Relaxed crystal structures

Li4Ba3Si2N6 (C2/m), relaxed in r2SCAN:
{"group": "C2/m", "cell": {"a": 6.557, "b": 9.589, "c": 6.406, "beta": 90.87}, "sites": [["Ba", "4g", 0, 0.3092, 0], ["Ba", "2d", 0.5, 0, 0.5], ["Li", "8j", 0.861, 0.1743, 0.3822], ["Si", "4i", 0.1009, 0, 0.1759], ["N", "8j", 0.1822, 0.151, 0.3026], ["N", "4i", 0.833, 0, 0.1102]]}

Li8Ba3Ca3Si4N12 (P2), relaxed in r2SCAN:
{"group": "P2", "cell": {"a": 6.224, "b": 9.533, "c": 6.194, "beta": 91.91}, "sites": [["Ba", "1a", 0, 0.31, 0], ["Ca", "1a", 0, 0.6956, 0], ["Ca", "1c", 0.5, 0.8005, 0], ["Ca", "1c", 0.5, 0.193, 0], ["Ba", "1d", 0.5, -0.0127, 0.5], ["Ba", "1b", 0, 0.5076, 0.5], ["Li", "2e", 0.1459, 0.173, 0.3777], ["Li", "2e", 0.1341, 0.8275, 0.3703], ["Li", "2e", 0.6404, 0.6779, 0.372], ["Li", "2e", 0.6331, 0.3256, 0.3792], ["Si", "2e", 0.8876, 0.0004, 0.1632], ["Si", "2e", 0.3958, 0.5076, 0.1674], ["N", "2e", 0.794, 0.148, 0.2938], ["N", "2e", 0.8136, 0.8413, 0.2712], ["N", "2e", 0.3086, 0.663, 0.2825], ["N", "2e", 0.3213, 0.3534, 0.2909], ["N", "2e", 0.1792, 0.0097, 0.126], ["N", "2e", 0.6803, 0.5116, 0.1228]]}

LiBa3LaSi2N6 (Cc), relaxed in r2SCAN:
{"group": "Cc", "cell": {"a": 10.074, "b": 6.812, "c": 13.797, "beta": 104.84}, "sites": [["Ba", "4a", 0, 0.5792, 0.25], ["Ba", "4a", 0.5232, 0.2313, -0.0249], ["Ba", "4a", 0.4021, 0.2622, 0.484], ["La", "4a", 0.1363, 0.0466, 0.206], ["Li", "4a", 0.8516, 0.0001, 0.2444], ["Si", "4a", 0.2537, 0.3326, 0.0726], ["Si", "4a", 0.6908, 0.3668, 0.4168], ["N", "4a", 0.4189, 0.4214, 0.1184], ["N", "4a", 0.532, 0.4584, 0.3524], ["N", "4a", 0.1567, 0.3868, 0.1569], ["N", "4a", 0.8096, 0.4333, 0.3497], ["N", "4a", 0.2481, 0.0685, 0.0481], ["N", "4a", 0.6793, 0.1084, 0.445]]}

Li2Ba3CaSi2N6 (Cc), relaxed in r2SCAN:
{"group": "Cc", "cell": {"a": 9.874, "b": 6.86, "c": 13.905, "beta": 106.72}, "sites": [["Ba", "4a", 0, 0.5463, 0.25], ["Ba", "4a", 0.5767, 0.1966, 0.0112], ["Ba", "4a", 0.4213, 0.2772, 0.4823], ["Ca", "4a", 0.1314, 0.0555, 0.2082], ["Li", "4a", 0.8624, -0.0417, 0.2253], ["Li", "4a", 0.8398, 0.1696, 0.3573], ["Si", "4a", 0.2629, 0.2939, 0.0673], ["Si", "4a", 0.6848, 0.4106, 0.4127], ["N", "4a", 0.4323, 0.3819, 0.1137], ["N", "4a", 0.5189, 0.5117, 0.3524], ["N", "4a", 0.1622, 0.3717, 0.1459], ["N", "4a", 0.8111, 0.4528, 0.3503], ["N", "4a", 0.2436, 0.034, 0.0464], ["N", "4a", 0.6827, 0.15, 0.4367]]}

Li2Ba2SrCaSi2N6 (Cc), relaxed in r2SCAN:
{"group": "Cc", "cell": {"a": 9.945, "b": 6.57, "c": 13.88, "beta": 106.82}, "sites": [["Ba", "4a", 0, 0.5379, 0.25], ["Sr", "4a", 0.571, 0.1934, 0.0076], ["Ba", "4a", 0.4155, 0.2836, 0.4801], ["Ca", "4a", 0.1331, 0.0508, 0.2018], ["Li", "4a", 0.862, -0.0327, 0.2197], ["Li", "4a", 0.8351, 0.1732, 0.3558], ["Si", "4a", 0.2598, 0.2918, 0.0637], ["Si", "4a", 0.6776, 0.4193, 0.4097], ["N", "4a", 0.4322, 0.3662, 0.11], ["N", "4a", 0.5149, 0.5271, 0.3479], ["N", "4a", 0.1617, 0.3856, 0.1406], ["N", "4a", 0.8068, 0.4634, 0.351], ["N", "4a", 0.2283, 0.0215, 0.0432], ["N", "4a", 0.6794, 0.1446, 0.4339]]}

Li2Ba2SrCaSi2N6 (C2/c), relaxed in r2SCAN:
{"group": "C2/c", "cell": {"a": 9.928, "b": 6.495, "c": 25.791, "beta": 95.53}, "sites": [["Sr", "4c", 0.25, 0.25, 0], ["Sr", "4e", 0, 0.0859, 0.25], ["Ba", "8f", 0.595, 0.7295, 0.122], ["Ba", "8f", 0.9741, 0.7416, 0.1261], ["Ca", "8f", 0.1572, 0.5467, 0.2333], ["Li", "8f", 0.432, 0.8887, 0.0286], ["Li", "8f", 0.0812, 0.8861, 0.029], ["Si", "8f", 0.297, 0.8345, 0.1627], ["Si", "8f", 0.2683, 0.6302, 0.078], ["N", "8f", 0.4506, 0.92, 0.1917], ["N", "8f", 0.1712, 0.9052, 0.2023], ["N", "8f", 0.2882, 0.5655, 0.1487], ["N", "8f", 0.1149, 0.542, 0.0481], ["N", "8f", 0.4066, 0.5486, 0.0472], ["N", "8f", 0.2664, 0.905, 0.093]]}

Li2Ba2SrCaSi2N6 (Cc), relaxed in r2SCAN:
{"group": "Cc", "cell": {"a": 9.709, "b": 6.878, "c": 13.596, "beta": 105.2}, "sites": [["Sr", "4a", 0, 0.555, 0.25], ["Ba", "4a", 0.569, 0.193, 0.0063], ["Ba", "4a", 0.416, 0.2802, 0.4836], ["Ca", "4a", 0.1278, 0.0537, 0.2056], ["Li", "4a", 0.8558, -0.0503, 0.2277], ["Li", "4a", 0.8382, 0.1725, 0.3519], ["Si", "4a", 0.2569, 0.2934, 0.0674], ["Si", "4a", 0.6833, 0.4107, 0.4105], ["N", "4a", 0.4292, 0.3692, 0.1167], ["N", "4a", 0.5158, 0.5076, 0.351], ["N", "4a", 0.1512, 0.3776, 0.1463], ["N", "4a", 0.8138, 0.4579, 0.3469], ["N", "4a", 0.235, 0.0358, 0.0461], ["N", "4a", 0.6816, 0.1504, 0.4332]]}
